Relaxed structures: ZrNCl

In ZrNCl, every Zr atom was replaced by C or Hf. Each began in the structure of ZrNCl, and the atoms and the lattice relaxed within its symmetry.

ZrNCl (Pmmn), relaxed in r2SCAN+D3(BJ) (VASP):
{"group": "Pmmn", "origin": 2, "cell": {"a": 3.535, "b": 4.12, "c": 8.065}, "sites": [["Cl", "2b", 0.25, 0.75, 0.3493], ["N", "2b", 0.25, 0.75, 0.9611], ["Zr", "2a", 0.25, 0.25, 0.8886]]}

ZrNCl (Pmmn), relaxed in rev-vdW-DF2 (VASP):
{"group": "Pmmn", "origin": 2, "cell": {"a": 3.535, "b": 4.133, "c": 8.1}, "sites": [["Cl", "2b", 0.25, 0.75, 0.3481], ["N", "2b", 0.25, 0.75, 0.9602], ["Zr", "2a", 0.25, 0.25, 0.8894]]}

ZrNCl (Pmmn), relaxed in LDA (GPAW):
{"group": "Pmmn", "origin": 2, "cell": {"a": 3.481, "b": 4.064, "c": 7.88}, "sites": [["Cl", "2b", 0.25, 0.75, 0.3529], ["N", "2b", 0.25, 0.75, 0.9611], ["Zr", "2a", 0.25, 0.25, 0.8878]]}

ZrNCl (Pmmn), relaxed in vdW-DF3-opt1 (Quantum ESPRESSO):
{"group": "Pmmn", "origin": 2, "cell": {"a": 3.525, "b": 4.123, "c": 8.034}, "sites": [["Cl", "2b", 0.25, 0.75, 0.3498], ["N", "2b", 0.25, 0.75, 0.96], ["Zr", "2a", 0.25, 0.25, 0.8889]]}

ZrNCl (Pmmn), relaxed in r2SCAN+rVV10 (VASP):
{"group": "Pmmn", "origin": 2, "cell": {"a": 3.538, "b": 4.122, "c": 8.086}, "sites": [["Cl", "2b", 0.25, 0.75, 0.3487], ["N", "2b", 0.25, 0.75, 0.9611], ["Zr", "2a", 0.25, 0.25, 0.8889]]}

HfNCl (Pmmn), relaxed in r2SCAN+D3(BJ) (VASP) (doubtful: two programs disagree under rev-vdW-DF2):
{"group": "Pmmn", "origin": 2, "cell": {"a": 3.471, "b": 4.105, "c": 8.015}, "sites": [["Cl", "2b", 0.25, 0.75, 0.3459], ["Hf", "2a", 0.25, 0.25, 0.8915], ["N", "2b", 0.25, 0.75, 0.9573]]}

HfNCl (Pmmn), relaxed in rev-vdW-DF2 (VASP) (doubtful: two programs disagree under rev-vdW-DF2):
{"group": "Pmmn", "origin": 2, "cell": {"a": 3.479, "b": 4.122, "c": 8.044}, "sites": [["Cl", "2b", 0.25, 0.75, 0.346], ["Hf", "2a", 0.25, 0.25, 0.8916], ["N", "2b", 0.25, 0.75, 0.9568]]}

HfNCl (Pmmn), relaxed in LDA (GPAW):
{"group": "Pmmn", "origin": 2, "cell": {"a": 3.439, "b": 4.084, "c": 7.825}, "sites": [["Cl", "2b", 0.25, 0.75, 0.3513], ["Hf", "2a", 0.25, 0.25, 0.8897], ["N", "2b", 0.25, 0.75, 0.9562]]}

HfNCl (Pmmn), relaxed in vdW-DF3-opt1 (Quantum ESPRESSO):
{"group": "Pmmn", "origin": 2, "cell": {"a": 3.474, "b": 4.112, "c": 7.993}, "sites": [["Cl", "2b", 0.25, 0.75, 0.3477], ["Hf", "2a", 0.25, 0.25, 0.8911], ["N", "2b", 0.25, 0.75, 0.957]]}

HfNCl (Pmmn), relaxed in r2SCAN+rVV10 (VASP):
{"group": "Pmmn", "origin": 2, "cell": {"a": 3.472, "b": 4.106, "c": 8.015}, "sites": [["Cl", "2b", 0.25, 0.75, 0.3462], ["Hf", "2a", 0.25, 0.25, 0.8915], ["N", "2b", 0.25, 0.75, 0.9572]]}
